Relaxed structures: Pm-3m BaZrO3(100) on P63/mmc LaSeF(10-10)

2 cells of BaZrO3(100) on 1 of LaSeF(10-10), with [010] along [1-210]; the film is strained by +0.2% and −2.3% in the plane and +0.7% along its normal. The learned potential PET-MAD placed the film on the substrate, for up to three pairs of terminations. DFT then relaxed up to 6 Å on each side of the interface, with the rest of the substrate held and the rest of the film rigid, and the same atoms of each slab alone.

The strained slab of Pm-3m BaZrO3(100) alone (10 Ba, 30 O and 10 Zr atoms), relaxed in r2SCAN+rVV10:
50
Lattice="4.2054 0 0 0 8.193 0 0 0 32" pbc="T T F"
O 2.115 2.102 6.51
O 2.115 6.198 6.51
Ba 0.014 0.055 6.64
Ba 0.014 4.152 6.64
O 2.117 0.054 8.603
O 0.014 2.101 8.583
Zr 2.116 2.102 8.564
O 2.117 4.15 8.603
O 0.014 6.197 8.583
Zr 2.116 6.199 8.564
Ba 0.013 0.055 10.744
O 2.116 2.103 10.719
Ba 0.013 4.152 10.744
O 2.116 6.199 10.719
O 2.116 0.055 12.823
O 0.014 2.103 12.823
Zr 2.116 2.103 12.823
O 2.116 4.152 12.823
O 0.014 6.2 12.823
Zr 2.116 6.2 12.823
Ba 0.014 0.055 14.936
O 2.116 2.103 14.936
Ba 0.014 4.152 14.936
O 2.116 6.2 14.936
O 2.116 0.055 17.049
O 0.014 2.103 17.049
Zr 2.116 2.103 17.049
O 2.116 4.152 17.049
O 0.014 6.2 17.049
Zr 2.116 6.2 17.049
Ba 0.014 0.055 19.162
O 2.116 2.103 19.162
Ba 0.014 4.152 19.162
O 2.116 6.2 19.162
O 0.017 2.101 21.248
Zr 2.114 2.103 21.25
O 0.017 6.197 21.248
Zr 2.114 6.199 21.25
O 2.125 0.054 21.268
O 2.125 4.151 21.268
Ba 0.012 0.053 23.447
O 2.119 2.102 23.38
Ba 0.012 4.15 23.447
O 2.119 6.199 23.38
O 0.017 2.101 25.346
O 0.017 6.197 25.346
Zr 2.114 2.1 25.378
Zr 2.114 6.197 25.378
O 2.123 0.052 25.492
O 2.123 4.148 25.492

The interface (10 Ba, 10 F, 10 La, 30 O, 10 Se and 10 Zr atoms), relaxed in r2SCAN+rVV10:
80
Lattice="4.2054 0 0 0 8.193 0 0 0 53.76" pbc="T T F"
F 0 2.047 6.814
La 2.102 2.048 8.026
Se 0.001 4.127 9.182
Se 0 8.161 9.182
F 2.104 2.046 10.385
La 2.102 6.142 10.376
La 0.001 2.049 11.593
F 0.001 6.142 11.618
Se 2.099 4.101 12.817
Se 2.099 8.185 12.816
F 0 2.048 14.031
La 0 6.145 14.031
La 2.103 2.048 15.245
F 2.103 6.145 15.245
Se 0 0 16.459
Se 0 4.096 16.459
F 2.103 2.048 17.673
La 2.103 6.145 17.673
La 0 2.048 18.887
F 0 6.145 18.887
Se 2.101 0.003 20.108
Se 2.101 4.094 20.108
F 4.203 2.049 21.296
La 4.201 6.145 21.323
La 2.099 2.049 22.525
F 2.097 6.145 22.522
Se 4.2 0.068 23.777
Se 4.2 4.029 23.779
La 2.09 6.146 24.898
F 4.191 6.146 25.938
O 2.087 6.157 27.664
O 2.085 2.062 28.061
Zr 4.188 2.062 28.079
Zr 4.189 6.158 28.055
O 4.188 0.013 28.182
O 4.188 4.11 28.185
Ba 2.086 0.038 30.044
Ba 2.086 4.085 30.044
O 4.188 2.06 30.092
O 4.188 6.159 30.092
O 4.186 0.015 32.226
O 2.084 2.062 32.189
Zr 4.188 2.061 32.219
O 4.186 4.107 32.226
O 2.084 6.158 32.205
Zr 4.188 6.158 32.212
Ba 2.084 0.013 34.311
O 4.187 2.061 34.311
Ba 2.084 4.109 34.311
O 4.187 6.158 34.311
O 4.187 0.013 36.424
O 2.084 2.061 36.424
Zr 4.187 2.061 36.424
O 4.187 4.109 36.424
O 2.084 6.158 36.424
Zr 4.187 6.158 36.424
Ba 2.084 0.013 38.537
O 4.187 2.061 38.537
Ba 2.084 4.109 38.537
O 4.187 6.158 38.537
O 4.187 0.013 40.65
O 2.084 2.061 40.65
Zr 4.187 2.061 40.65
O 4.187 4.109 40.65
O 2.084 6.158 40.65
Zr 4.187 6.158 40.65
Ba 2.084 0.012 42.73
O 4.187 2.062 42.75
Ba 2.084 4.109 42.73
O 4.187 6.158 42.75
O 4.174 0.011 44.874
O 2.079 2.057 44.896
Zr 4.187 2.06 44.909
O 4.174 4.108 44.874
O 2.079 6.153 44.896
Zr 4.187 6.157 44.909
Ba 2.09 0.014 46.832
Ba 2.09 4.111 46.832
O 4.179 2.057 46.962
O 4.179 6.153 46.962

The strained slab of Pm-3m BaZrO3(100) alone (10 Ba, 30 O and 10 Zr atoms), relaxed in r2SCAN+rVV10:
50
Lattice="4.2054 0 0 0 8.193 0 0 0 32" pbc="T T F"
O 4.186 0.015 6.512
O 4.184 4.111 6.507
Zr 4.179 2.064 6.628
Zr 4.178 6.16 6.629
O 2.081 2.063 6.662
O 2.081 6.159 6.663
Ba 2.076 0.016 8.56
O 4.182 2.065 8.625
Ba 2.079 4.113 8.563
O 4.183 6.159 8.625
O 4.182 0.016 10.733
O 4.182 4.112 10.734
O 2.078 2.062 10.757
Zr 4.179 2.064 10.754
O 2.079 6.158 10.755
Zr 4.18 6.16 10.754
Ba 2.078 0.016 12.842
O 4.181 2.064 12.842
Ba 2.078 4.112 12.842
O 4.181 6.161 12.842
O 4.181 0.016 14.955
O 2.078 2.064 14.955
Zr 4.181 2.064 14.955
O 4.181 4.112 14.955
O 2.078 6.161 14.955
Zr 4.181 6.161 14.955
Ba 2.078 0.016 17.068
O 4.181 2.064 17.068
Ba 2.078 4.112 17.068
O 4.181 6.161 17.068
O 4.181 0.016 19.181
O 2.078 2.064 19.181
Zr 4.181 2.064 19.181
O 4.181 4.112 19.181
O 2.078 6.161 19.181
Zr 4.181 6.161 19.181
Ba 2.078 0.015 21.261
O 4.181 2.065 21.281
Ba 2.078 4.112 21.261
O 4.181 6.161 21.281
O 4.167 0.014 23.405
O 2.073 2.059 23.427
Zr 4.181 2.063 23.441
O 4.167 4.111 23.405
O 2.073 6.156 23.427
Zr 4.181 6.159 23.441
Ba 2.084 0.017 25.363
Ba 2.084 4.114 25.363
O 4.172 2.06 25.493
O 4.172 6.156 25.493
